Relaxed crystal structures

LiIn2Al2As3Te2 (I-4m2), relaxed in r2SCAN+rVV10:
{"group": "I-4m2", "cell": {"a": 4.21, "c": 30.9}, "sites": [["Li", "2a", 0, 0, 0], ["Te", "4f", 0, 0.5, 0.0551], ["Al", "4e", 0, 0, 0.6061], ["As", "4f", 0, 0.5, 0.6489], ["In", "4e", 0, 0, 0.1998], ["As", "2c", 0, 0.5, 0.25]]}

LiIn2Al2Sb3Te2 (I-4m2), relaxed in r2SCAN+rVV10:
{"group": "I-4m2", "cell": {"a": 4.441, "c": 31.894}, "sites": [["Li", "2a", 0, 0, 0], ["Te", "4f", 0, 0.5, 0.0501], ["Al", "4e", 0, 0, 0.5973], ["Sb", "4f", 0, 0.5, 0.6437], ["In", "4e", 0, 0, 0.197], ["Sb", "2c", 0, 0.5, 0.25]]}

CsIn2Al2Sb3Te2 (P-4m2), relaxed in r2SCAN+rVV10:
{"group": "P-4m2", "cell": {"a": 4.439, "c": 17.415}, "sites": [["Cs", "1b", 0.5, 0.5, 0], ["Te", "2e", 0, 0, 0.1329], ["Al", "2g", 0, 0.5, 0.2202], ["Sb", "2f", 0.5, 0.5, 0.3051], ["In", "2g", 0, 0.5, 0.5971], ["Sb", "1d", 0, 0, 0.5]]}

LiIn3Al2As4Te2 (P-4m2), relaxed in r2SCAN+rVV10:
{"group": "P-4m2", "cell": {"a": 4.224, "c": 18.503}, "sites": [["Li", "1a", 0, 0, 0], ["Te", "2g", 0, 0.5, 0.0917], ["Al", "2f", 0.5, 0.5, 0.1766], ["As", "2g", 0, 0.5, 0.7522], ["In", "2e", 0, 0, 0.3326], ["As", "2g", 0, 0.5, 0.4163], ["In", "1c", 0.5, 0.5, 0.5]]}

Ca2In2As2Te (P63/mmc), relaxed in r2SCAN+rVV10:
{"group": "P6_3/mmc", "cell": {"a": 4.233, "c": 25.162}, "sites": [["Te", "2a", 0, 0, 0], ["Ca", "4f", "1/3", "2/3", 0.0762], ["As", "4f", "2/3", "1/3", 0.1474], ["In", "4e", 0, 0, 0.1947]]}

Ca2MgIn2As2Te2 (P63/mmc), relaxed in r2SCAN+rVV10:
{"group": "P6_3/mmc", "cell": {"a": 4.217, "c": 32.111}, "sites": [["Mg", "2a", 0, 0, 0], ["Te", "4f", "1/3", "2/3", 0.0522], ["Ca", "4e", 0, 0, 0.1137], ["As", "4f", "2/3", "1/3", 0.1695], ["In", "4f", "1/3", "2/3", 0.2067]]}

Ca2In2AlAs3Te (P63mc), relaxed in r2SCAN+rVV10:
{"group": "P6_3mc", "cell": {"a": 4.183, "c": 31.819}, "sites": [["Te", "2b", "1/3", "2/3", 0], ["Ca", "2b", "2/3", "1/3", 0.0593], ["As", "2a", 0, 0, 0.1202], ["Al", "2b", "1/3", "2/3", 0.1492], ["As", "2b", "1/3", "2/3", 0.2245], ["In", "2b", "2/3", "1/3", 0.2562], ["In", "2b", "2/3", "1/3", 0.3437], ["As", "2b", "1/3", "2/3", 0.3828], ["Ca", "2a", 0, 0, 0.4376]]}

LiIn4Al3As6Te2 (P-4m2), relaxed in r2SCAN+rVV10:
{"group": "P-4m2", "cell": {"a": 4.203, "c": 24.389}, "sites": [["Li", "1a", 0, 0, 0], ["Te", "2g", 0, 0.5, 0.07], ["Al", "2f", 0.5, 0.5, 0.1347], ["As", "2g", 0, 0.5, 0.8109], ["In", "2e", 0, 0, 0.2537], ["As", "2g", 0, 0.5, 0.3175], ["In", "2f", 0.5, 0.5, 0.3813], ["As", "2g", 0, 0.5, 0.5542], ["Al", "1d", 0, 0, 0.5]]}

Ca2MnIn2As2Te2 (P63/mmc), relaxed in r2SCAN+rVV10:
{"group": "P6_3/mmc", "cell": {"a": 4.201, "c": 31.989}, "sites": [["Mn", "2a", 0, 0, 0], ["Te", "4f", "1/3", "2/3", 0.0508], ["Ca", "4e", 0, 0, 0.1128], ["As", "4f", "2/3", "1/3", 0.1689], ["In", "4f", "1/3", "2/3", 0.2065]]}

LiIn4Al3As6Te2 (P-4), relaxed in r2SCAN+rVV10:
{"group": "P-4", "cell": {"a": 5.949, "c": 24.264}, "sites": [["Li", "1a", 0, 0, 0], ["Li", "1c", 0.5, 0.5, 0], ["Te", "4h", 0.2494, 0.2544, 0.0693], ["In", "2g", 0, 0.5, 0.1444], ["In", "2g", 0, 0.5, 0.8581], ["As", "4h", 0.2407, 0.7654, 0.2074], ["Al", "2e", 0, 0, 0.2667], ["In", "2f", 0.5, 0.5, 0.2663], ["As", "4h", 0.2275, 0.2496, 0.326], ["Al", "2g", 0, 0.5, 0.3848], ["In", "2g", 0, 0.5, 0.6139], ["As", "4h", 0.2375, 0.7351, 0.4453], ["Al", "1b", 0, 0, 0.5], ["Al", "1d", 0.5, 0.5, 0.5]]}
